Relaxed surfaces of BiInO2 (P63/mmc)

Miller indices refer to the conventional cell with roughly a = 3.4 Å, c = 14.0 Å. A slab's termination, or an adsorbate's site, needn't be the most stable one. Unless it was free, the lattice is the bulk crystal's, which may come from another functional.

A (10-10) slab with OH added as an adsorbate (12 Bi, 1 H, 12 In and 25 O atoms), relaxed in RPBE with the first 26 atoms held:
50
Lattice="6.8289 0 0 0 14.0863 0 0 0 22.3453" pbc="T T F"
Bi 0 10.565 5.949
Bi 3.414 10.565 5.949
O 0 8.173 6.113
O 3.414 8.173 6.113
O 0 12.957 6.113
O 3.414 12.957 6.113
In 1.707 7.239 7.033
In 5.122 7.239 7.033
In 1.707 13.89 7.033
In 5.122 13.89 7.033
Bi 0 3.522 7.846
Bi 3.414 3.522 7.846
O 0 1.067 7.892
O 3.414 1.067 7.892
O 0 5.976 7.892
O 3.414 5.976 7.892
O 1.707 8.184 9.035
O 5.122 8.184 9.035
Bi 1.707 10.565 9.003
Bi 5.122 10.565 9.003
O 1.707 12.945 9.035
O 5.122 12.945 9.035
In 0 0 9.923
In 3.414 0 9.923
In 0 7.043 9.923
In 3.414 7.043 9.923
Bi 5.122 3.522 10.667
O 1.709 1.176 10.791
O 5.122 1.163 10.761
O 5.119 5.87 10.76
O 1.706 5.991 10.904
Bi 1.708 3.624 10.976
O 6.698 8.147 11.849
O 3.53 8.151 11.864
Bi 3.586 10.495 12.031
O 3.45 13.051 11.958
O 6.805 13.056 11.964
Bi 6.722 10.456 12.069
In 1.705 0.213 12.781
In 5.123 0.277 12.794
In 5.11 6.801 12.774
In 1.698 7.141 12.962
O 0.023 1.207 13.704
O 3.388 1.201 13.699
O 0.013 5.965 13.706
O 3.376 5.961 13.709
Bi 0.132 3.603 13.913
Bi 3.268 3.605 13.914
O 1.653 9.084 13.934
H 1.524 9.063 14.896

A (10-10) slab with OH added as an adsorbate (12 Bi, 1 H, 12 In and 25 O atoms), relaxed in RPBE with the first 26 atoms held:
50
Lattice="6.8289 0 0 0 14.0863 0 0 0 22.3453" pbc="T T F"
Bi 0 10.565 5.949
Bi 3.414 10.565 5.949
O 0 8.173 6.113
O 3.414 8.173 6.113
O 0 12.957 6.113
O 3.414 12.957 6.113
In 1.707 7.239 7.033
In 5.122 7.239 7.033
In 1.707 13.89 7.033
In 5.122 13.89 7.033
Bi 0 3.522 7.846
Bi 3.414 3.522 7.846
O 0 1.067 7.892
O 3.414 1.067 7.892
O 0 5.976 7.892
O 3.414 5.976 7.892
O 1.707 8.184 9.035
O 5.122 8.184 9.035
Bi 1.707 10.565 9.003
Bi 5.122 10.565 9.003
O 1.707 12.945 9.035
O 5.122 12.945 9.035
In 0 0 9.923
In 3.414 0 9.923
In 0 7.043 9.923
In 3.414 7.043 9.923
Bi 5.124 3.521 10.667
O 1.714 1.176 10.791
O 5.125 1.164 10.76
O 5.112 5.874 10.761
O 1.703 5.99 10.903
Bi 1.711 3.617 10.977
O 6.684 8.142 11.833
O 3.512 8.152 11.9
Bi 3.671 10.54 11.985
O 3.471 13.05 11.951
O 6.825 13.061 11.965
Bi 6.823 10.396 12.143
In 1.706 0.211 12.78
In 5.134 0.275 12.793
In 5.082 6.795 12.779
In 1.674 7.124 12.963
O 0.024 1.201 13.714
O 3.389 1.197 13.693
O 6.816 5.934 13.668
O 3.348 5.969 13.735
Bi 0.116 3.589 13.913
Bi 3.251 3.598 13.922
O 1.222 9.003 13.989
H 1.847 9.341 14.652

A (0001) slab (2 Bi, 2 In and 4 O atoms), relaxed in r2SCAN with the first 3 atoms held:
8
Lattice="3.3473 0 0 -1.6736 2.8988 0 0 0 25.9" pbc="T T F"
Bi 1.674 0.966 11.761
O 1.674 0.966 14.139
In 0 0 15.215
O 0 1.933 7.505
In 0 0 8.28
O 1.674 0.966 9.633
O 0 1.933 16.335
Bi 0 1.933 18.594

A (10-15) slab (24 Bi, 24 In and 48 O atoms), relaxed in r2SCAN:
96
Lattice="6.6945 0 0 1.6736 20.0255 0 0 0 26.4616" pbc="T T F"
In 6.639 0.074 7.37
Bi 3.868 15.535 7.678
O 1.674 17.929 7.923
O 4.817 17.367 7.981
Bi 6.645 14.275 8.126
O 1.67 7.584 8.258
O 5.029 7.586 8.259
Bi 6.607 3.925 8.362
Bi 3.303 3.995 8.414
In 3.366 8.929 8.437
In 6.713 8.948 8.445
O 5.054 10.32 8.436
O 1.722 10.313 8.457
O 5.038 -0.001 8.871
O 1.556 0.135 8.872
In 6.631 17.918 9.143
In 3.276 18.136 9.347
Bi 5.055 12.092 9.837
O 3.366 15.725 9.75
O 6.71 15.691 9.763
Bi 1.864 12.026 9.906
O 6.681 5.338 10.079
O 3.341 5.353 10.084
Bi 5.079 1.702 10.213
Bi 1.732 1.759 10.285
In 1.66 6.856 10.253
In 5.022 6.858 10.255
O 3.338 8.246 10.533
O 6.683 8.26 10.54
O 5.012 17.939 10.717
O 1.614 17.89 10.787
In 1.689 15.773 11.228
In 5.026 15.806 11.242
O 1.7 13.679 11.789
O 5.027 13.69 11.776
O 1.687 3.368 12.135
O 5.012 3.355 12.097
Bi 3.225 9.996 12.086
Bi 6.546 9.993 12.083
In 6.697 4.744 12.251
In 3.355 4.759 12.29
O 1.685 6.194 12.322
O 5.031 6.194 12.327
Bi 4.941 19.609 12.38
Bi 8.24 19.577 12.386
O 3.367 15.874 12.648
O 6.709 15.861 12.65
In 3.351 13.738 13.243
In 6.691 13.725 13.218
O 3.332 11.602 13.811
O 6.675 11.588 13.814
O 3.337 1.243 14.135
O 6.683 1.243 14.14
Bi 1.802 7.885 14.076
Bi 5.101 7.854 14.082
In 1.671 2.692 14.211
In 5.013 2.677 14.172
O 6.681 4.069 14.326
O 3.356 4.081 14.365
Bi 3.495 17.469 14.378
Bi 6.817 17.466 14.376
O 1.647 13.784 14.672
O 5.015 13.772 14.686
In 1.658 11.69 15.233
In 5.016 11.656 15.22
O 5.029 9.523 15.745
O 1.734 9.572 15.674
O 3.358 19.202 15.922
O 6.704 19.216 15.929
In 3.346 0.579 16.207
In 6.708 0.581 16.208
Bi 3.29 5.735 16.248
Bi 6.636 5.678 16.176
O 1.687 2.099 16.382
O 5.027 2.084 16.378
Bi 1.483 15.436 16.556
Bi 4.987 15.37 16.624
O 6.676 11.737 16.712
O 3.332 11.772 16.698
In 6.766 9.326 17.114
In 3.411 9.544 17.319
O 6.812 7.302 17.589
O 3.33 7.437 17.59
Bi 5.065 3.442 18.048
O 1.625 17.15 18.005
O 4.988 17.142 18.026
In 3.329 18.514 18.017
In 6.676 18.534 18.025
Bi 1.762 3.512 18.1
O 1.677 19.879 18.204
O 5.013 19.876 18.203
Bi 3.396 13.187 18.336
O 1.674 9.533 18.538
O 5.225 10.095 18.48
Bi 6.173 11.928 18.783
In 1.729 7.363 19.092

A (31-42) slab (26 Bi, 26 In and 52 O atoms), relaxed in r2SCAN:
104
Lattice="12.0687 0 0 -5.5702 13.9114 0 0 0 24.8591" pbc="T T F"
O 0.559 7.668 7.408
Bi 0.582 10.097 7.594
In 5.54 13.433 7.605
O 4.472 0.921 7.728
Bi 4.082 2.937 7.747
In 2.198 6.546 7.903
O 0.668 12.333 8.012
O 3.917 5.52 8.056
O -2.703 7.605 8.183
Bi -2.733 10.048 8.233
O 0.719 0.661 8.431
Bi 0.913 2.811 8.434
In -0.916 6.646 8.612
In 2.266 13.41 8.684
O -2.667 12.17 8.805
O 0.781 5.34 8.965
O 6.156 7.597 9.029
O 9.614 0.516 9.069
Bi 6.076 9.845 9.073
In -0.931 13.368 9.153
Bi 9.716 2.976 9.25
In 7.962 6.587 9.363
O 6.047 12.221 9.467
O 9.733 5.279 9.696
O 2.78 7.507 9.742
Bi 2.882 9.81 9.784
In 4.69 6.311 9.907
In -4.131 13.252 9.934
O 6.526 0.501 10.023
Bi 6.662 2.85 10.146
O 2.824 12.122 10.293
O 6.585 5.203 10.389
O -0.453 7.42 10.572
Bi -0.388 9.805 10.596
O 3.248 0.403 10.684
Bi 3.26 2.73 10.746
In 4.67 13.169 10.849
In 1.389 6.223 10.893
O -0.443 12.097 10.981
O 3.262 5.101 11.153
O 8.396 7.32 11.35
Bi -3.642 9.705 11.353
O -0.002 0.306 11.465
Bi -0.013 2.615 11.589
In -1.864 6.139 11.726
O -3.698 11.996 11.73
In 1.38 13.068 11.71
O -0.024 4.983 12.019
O 5.13 7.154 11.996
O 8.818 0.189 12.286
Bi 5.126 9.495 12.303
In 6.963 6.026 12.43
In -1.857 12.982 12.43
Bi 8.799 2.557 12.556
O 5.107 11.864 12.574
O 1.881 7.07 12.84
O 8.795 4.899 12.863
O 5.554 0.057 13.129
In 3.72 5.913 13.133
In -5.094 12.896 13.149
Bi 1.87 9.437 13.27
O 1.858 11.747 13.394
Bi 5.498 2.348 13.506
O 5.529 4.733 13.51
O -1.406 6.952 13.706
O -3.27 13.867 13.878
In 0.468 5.83 13.967
In 3.685 12.795 14.01
Bi -1.403 9.323 14.113
O -1.391 11.65 14.175
Bi 2.245 2.248 14.263
O 2.309 4.633 14.287
O 7.34 6.85 14.471
O 5.532 13.842 14.566
Bi 7.264 9.203 14.713
O 7.4 11.552 14.836
In 0.417 12.712 14.925
In 9.236 5.742 14.952
Bi 11.043 2.243 15.075
O -0.924 4.546 15.117
O 4.192 6.774 15.163
O 2.308 13.743 15.392
In 5.963 5.466 15.496
Bi 4.21 9.077 15.609
In -2.783 12.596 15.706
Bi 7.85 2.208 15.786
O 7.769 4.456 15.83
O 4.312 11.537 15.79
O 1.076 6.713 15.894
O -1.047 13.794 16.054
In 2.773 5.407 16.247
In 6.089 12.555 16.175
Bi 0.944 9.242 16.425
O 1.138 11.392 16.428
Bi 4.589 2.005 16.626
O 4.56 4.448 16.676
O -2.06 6.533 16.803
O -4.381 13.631 16.847
In -0.341 5.507 16.957
Bi -2.225 9.116 17.112
O -2.615 11.132 17.131
Bi 1.275 1.955 17.265
In 2.816 12.531 17.254
O 1.298 4.385 17.451

A (21-32) slab (20 Bi, 20 In and 40 O atoms), relaxed in r2SCAN:
80
Lattice="8.856 0 0 -2.5303 13.9908 0 0 0 25.3048" pbc="T T F"
O 2.147 1.125 7.456
Bi 1.956 3.18 7.642
O 7.085 7.84 7.736
In 3.157 13.745 7.778
O 1.661 5.769 8.053
In -0.079 6.767 8.084
Bi -1.818 10.374 8.072
O 7.423 0.872 8.517
Bi 7.549 3.024 8.515
O -1.752 12.482 8.628
O 3.948 7.854 8.87
Bi 3.808 10.108 8.858
In 5.747 6.804 9.038
In -0.082 13.783 8.96
O 7.489 5.491 9.226
O 4.412 0.678 9.475
O 3.833 12.406 9.525
Bi 4.509 2.999 9.722
In 2.566 6.526 9.856
O 0.646 7.694 9.902
In 5.693 13.482 9.917
O 4.452 5.39 10.124
Bi 0.702 10.025 10.098
O 0.638 12.359 10.496
O 1.202 0.583 10.556
Bi 1.163 2.943 10.668
O 6.354 7.504 10.989
In 2.549 13.311 11.041
In -0.623 6.326 11.108
Bi 6.271 9.877 11.082
O 1.281 5.229 11.18
O 6.959 0.341 11.619
O 6.327 12.147 11.583
Bi 6.975 2.627 11.927
O 3.172 7.27 11.922
In 5.038 6.135 12.141
In -0.638 13.158 12.112
O 6.929 5.009 12.285
Bi 3.217 9.607 12.277
O 3.794 0.164 12.646
O 3.164 11.94 12.658
Bi 3.741 2.496 13.028
O 0.03 7.094 13.02
In 1.921 5.968 13.163
In 5.066 12.936 13.192
O 3.786 4.833 13.383
Bi -0.017 9.476 13.378
O 0 11.762 13.686
O -1.899 13.947 13.722
O 5.678 6.874 14.125
Bi 0.687 2.226 14.223
In 7.581 5.777 14.197
O 0.604 4.599 14.316
In 1.879 12.783 14.263
Bi 5.795 9.161 14.636
O 5.756 11.521 14.749
O 3.79 13.735 14.809
Bi 6.256 2.078 15.207
O 2.506 6.713 15.181
O 6.313 4.41 15.402
In 4.393 5.577 15.449
In -1.265 12.612 15.387
Bi 2.449 9.104 15.582
O 2.546 11.425 15.829
O 0.595 13.688 15.78
O -0.531 6.612 16.079
In 1.211 5.3 16.266
In 4.51 12.311 16.345
Bi 3.15 1.996 16.447
O 3.01 4.249 16.435
O 6.18 13.612 16.677
Bi -0.591 9.08 16.79
O -0.464 11.232 16.788
Bi -0.08 1.729 17.232
In 7.037 5.337 17.221
O 5.298 6.335 17.251
In 1.271 12.349 17.527
O -0.126 4.264 17.569
Bi 5.002 8.924 17.663
O 4.811 10.978 17.848

A (11-21) slab (28 Bi, 28 In and 56 O atoms), relaxed in r2SCAN:
112
Lattice="11.5953 0 0 2.8988 13.9191 0 0 0 26.0904" pbc="T T F"
In 2.972 13.827 7.205
O 7.977 1.193 7.524
O 1.86 1.127 7.629
Bi 7.776 3.254 7.63
Bi 1.877 3.355 7.674
O 1.735 5.788 8.076
O 7.536 5.823 8.059
In 5.819 6.821 8.343
In 11.613 6.819 8.343
O 4.102 7.913 8.303
O 9.912 7.905 8.305
Bi 4 10.253 8.469
Bi 9.793 10.347 8.467
O 3.984 12.607 8.899
O 9.853 12.503 9.004
In 11.508 13.84 8.976
O 10.619 0.82 9.054
Bi 4.81 3.109 9.146
In 5.734 13.886 9.066
O 4.707 0.899 9.177
Bi 10.617 3.153 9.188
In 8.707 6.681 9.649
O 4.783 5.534 9.704
O 10.592 5.51 9.708
In 2.914 6.675 9.673
O 6.812 7.813 9.982
O 12.622 7.801 9.976
Bi 6.76 10.17 10.035
Bi 12.543 10.177 10.028
O 6.733 12.488 10.431
O 12.547 12.497 10.425
In 8.692 13.519 10.486
In 2.89 13.52 10.576
O 1.874 0.754 10.836
O 7.687 0.756 10.765
Bi 1.944 3.116 10.895
Bi 7.713 3.107 10.868
O 1.932 5.422 11.268
O 7.725 5.427 11.256
In 5.796 6.474 11.432
In 11.594 6.472 11.433
O 9.678 7.543 11.51
O 3.876 7.55 11.522
Bi 3.919 9.895 11.641
Bi 9.715 9.903 11.629
O 3.874 12.248 12.079
O 9.666 12.251 12.053
In 11.573 13.338 12.219
O 4.832 0.476 12.347
In 5.793 13.336 12.263
O 10.616 0.476 12.373
Bi 4.843 2.814 12.518
Bi 10.624 2.813 12.58
O 4.824 5.169 12.894
O 10.62 5.17 12.9
In 8.693 6.256 13.035
In 2.902 6.255 13.055
O 6.771 7.341 13.196
O 12.571 7.34 13.191
Bi 12.567 9.698 13.51
Bi 6.752 9.697 13.573
O 6.763 12.034 13.744
O 12.574 12.034 13.717
In 8.701 13.094 13.828
In 2.921 13.092 13.871
O 1.929 0.259 14.038
O 7.721 0.263 14.012
Bi 7.676 2.615 14.45
Bi 1.88 2.608 14.462
O 1.917 4.967 14.58
O 7.72 4.96 14.568
In 5.799 6.036 14.659
In 11.596 6.038 14.657
O 3.87 7.083 14.834
O 9.663 7.088 14.822
Bi 3.882 9.404 15.222
Bi 9.652 9.394 15.195
O 3.908 11.754 15.326
O 9.721 11.756 15.254
In 11.604 12.91 15.514
In 5.802 12.911 15.604
O 4.863 0.023 15.659
O 10.644 0.013 15.666
Bi 4.835 2.341 16.055
Bi 10.647 2.334 16.063
O 4.783 4.698 16.108
O 10.568 4.71 16.115
In 2.888 5.829 16.441
In 8.681 5.836 16.417
O 6.812 6.977 16.386
O 12.598 7 16.382
Bi 6.786 9.401 16.945
Bi 12.574 9.358 16.903
O 6.888 11.611 16.913
O 12.572 11.69 17.036
In 8.76 12.543 17.025
O 1.743 0.008 17.087
In 2.986 12.59 17.114
O 10.51 13.823 17.192
Bi 1.803 2.163 17.624
Bi 7.595 2.258 17.621
In 5.776 5.689 17.748
In 11.577 5.691 17.748
O 1.683 4.605 17.785
O 7.494 4.598 17.787
O 4.06 6.688 18.032
O 9.86 6.723 18.014
Bi 9.718 9.155 18.417
Bi 3.819 9.257 18.46
O 9.735 11.384 18.462
O 3.618 11.318 18.566
In 11.522 12.602 18.885

A (1 0 -1 10) slab (18 Bi, 18 In and 36 O atoms), relaxed in r2SCAN:
72
Lattice="3.3473 0 0 0 32.1131 0 0 0 25.5504" pbc="T T F"
O 1.674 1.674 7.282
Bi 1.674 27.68 7.582
O 1.674 17.033 7.836
In 0 2.826 7.897
O 1.674 20.993 8.08
Bi 1.674 10.867 8.201
O 1.674 4.181 8.337
In 1.674 19.019 8.307
O 0 31.039 8.454
Bi 0 25.085 8.651
In 1.674 0.195 8.828
In 0 16.332 9.036
O 0 14.217 9.061
Bi 0 8.277 9.224
O 0 18.614 9.552
O 1.674 28.446 9.591
O 0 1.547 9.661
Bi 1.674 22.195 9.835
Bi 1.674 5.339 10.189
O 1.674 11.595 10.234
In 0 29.879 10.198
In 1.674 13.866 10.342
O 1.674 16.056 10.538
O 0 25.801 10.747
O 1.674 31.093 10.836
O 0 8.988 11.34
In 1.674 27.147 11.396
Bi 0 19.793 11.545
Bi 0 2.669 11.609
In 0 11.242 11.696
O 0 13.376 11.778
O 0 28.461 11.882
O 1.674 23.276 12.364
O 1.674 6.415 12.577
Bi 1.674 17.056 12.609
In 1.674 8.563 12.775
In 0 24.619 12.775
Bi 1.674 0.07 12.942
O 1.674 10.711 12.973
O 1.674 25.962 13.186
O 0 20.778 13.668
O 0 3.75 13.773
In 0 5.883 13.854
Bi 0 14.456 13.942
Bi 0 29.445 14.005
O 0 8.137 14.21
In 1.674 22.092 14.155
O 1.674 18.146 14.715
O 0 23.437 14.804
O 1.674 1.069 15.012
In 1.674 3.259 15.208
O 1.674 5.53 15.316
Bi 1.674 11.787 15.362
In 0 19.36 15.352
Bi 1.674 27.043 15.716
O 0 15.578 15.89
O 1.674 20.793 15.96
O 0 30.624 15.998
Bi 0 8.848 16.326
In 0 0.793 16.514
O 0 2.908 16.489
In 1.674 16.93 16.722
Bi 0 24.153 16.9
O 0 18.199 17.097
O 1.674 12.944 17.213
In 1.674 30.22 17.244
Bi 1.674 6.258 17.349
O 1.674 28.245 17.47
O 1.674 0.092 17.715
In 0 14.299 17.653
Bi 1.674 21.559 17.969
O 1.674 15.451 18.269

A (11-20) slab (14 Bi, 14 In and 28 O atoms), relaxed in r2SCAN:
56
Lattice="5.7976 0 0 0 13.8182 0 0 0 24.5018" pbc="T T F"
Bi 4.684 3.455 7.257
Bi 1.114 10.364 7.257
O 4.624 1.093 7.353
O 4.624 5.817 7.353
O 1.174 8.002 7.353
O 1.174 12.726 7.353
In 2.899 0 7.468
In 2.899 6.909 7.468
Bi 1.866 3.455 8.791
Bi 3.932 10.364 8.791
In 0 0 8.854
In 0 6.909 8.854
O 1.885 1.116 8.995
O 1.885 5.793 8.995
O 3.912 8.025 8.995
O 3.912 12.702 8.995
Bi 4.773 3.455 10.463
Bi 1.024 10.364 10.463
In 2.899 0 10.622
O 4.82 1.078 10.58
O 4.82 5.831 10.58
In 2.899 6.909 10.622
O 0.977 7.987 10.58
O 0.977 12.74 10.58
In 0 0 12.251
O 1.925 1.095 12.251
Bi 1.918 3.455 12.251
O 1.925 5.814 12.251
In 0 6.909 12.251
O 3.873 8.005 12.251
Bi 3.88 10.364 12.251
O 3.873 12.723 12.251
In 2.899 0 13.88
O 4.82 1.078 13.922
O 4.82 5.831 13.922
In 2.899 6.909 13.88
O 0.977 7.987 13.922
O 0.977 12.74 13.922
Bi 4.773 3.455 14.038
Bi 1.024 10.364 14.038
O 1.885 1.116 15.507
O 1.885 5.793 15.507
O 3.912 8.025 15.507
O 3.912 12.702 15.507
In 0 0 15.648
In 0 6.909 15.648
Bi 1.866 3.455 15.711
Bi 3.932 10.364 15.711
In 2.899 0 17.034
In 2.899 6.909 17.034
O 4.624 1.093 17.148
O 4.624 5.817 17.148
O 1.174 8.002 17.148
O 1.174 12.726 17.148
Bi 4.684 3.455 17.244
Bi 1.114 10.364 17.244

A (21-31) slab (20 Bi, 20 In and 40 O atoms), relaxed in r2SCAN with the first 32 atoms held:
80
Lattice="8.856 0 0 3.1629 13.8615 0 0 0 25.5642" pbc="T T F"
O 3.795 0.611 10.689
Bi 8.856 9.927 10.695
In 1.898 6.454 10.786
Bi 3.795 2.982 10.877
O 8.856 12.298 10.883
O 3.795 5.353 11.065
In 10.754 13.342 11.332
O 5.693 7.47 11.599
O 0.633 0.524 11.781
Bi 5.693 9.84 11.787
In 7.591 6.368 11.878
Bi 9.489 2.895 11.969
O 5.693 12.211 11.975
O 9.489 5.266 12.157
In 7.591 13.255 12.424
O 2.53 7.383 12.691
O 6.326 0.438 12.873
Bi 2.53 9.754 12.879
In 4.428 6.281 12.97
Bi 6.326 2.809 13.061
O 11.386 12.125 13.067
O 6.326 5.179 13.249
In 4.428 13.169 13.516
O 8.223 7.296 13.783
O 3.163 0.351 13.965
Bi 8.223 9.667 13.971
In 10.121 6.195 14.062
Bi 3.163 2.722 14.153
O 8.223 12.038 14.159
O 3.163 5.093 14.341
In 10.121 13.082 14.608
O 5.061 7.21 14.876
O 9.543 7.868 7.417
Bi 9.513 10.158 7.541
In 2.424 6.643 7.634
O 9.582 12.636 7.704
Bi 4.348 3.33 7.848
O 4.206 5.454 7.953
In 11.278 13.614 8.283
Bi 6.281 10.122 8.45
O 1.003 0.776 8.542
O 6.38 7.808 8.498
Bi 1.092 3.087 8.625
In 8.211 6.839 8.71
O 6.394 12.418 8.832
O 9.967 5.521 8.941
In 8.201 13.383 9.177
O 3.16 7.637 9.419
Bi 3.176 9.992 9.467
In 5.077 6.57 9.649
O 6.824 0.751 9.671
Bi 6.966 3.166 9.665
O 3.157 12.347 9.848
O 6.987 5.479 9.941
In 5.073 13.427 10.172
O 8.888 7.615 10.618
O 8.839 0.31 15.004
In 6.948 6.124 15.212
Bi 5.113 9.599 15.244
Bi 8.826 2.633 15.352
O 8.856 4.995 15.383
O 5.067 11.974 15.35
In 6.975 13.029 15.77
O 2.034 7.179 15.861
O 5.727 0.229 16.105
In 3.813 5.913 16.188
Bi 10.902 9.521 16.153
O 10.876 11.813 16.155
Bi 5.743 2.665 16.425
O 5.633 4.917 16.409
In 3.802 13.095 16.769
O 2.465 0.269 17.037
O 7.866 7.101 16.969
In 9.589 6.027 17.117
Bi 7.767 9.446 17.148
Bi 2.505 2.469 17.287
O 7.867 11.776 17.339
O 2.437 4.995 17.547
In 9.628 12.763 17.651
O 11.372 13.448 18.348
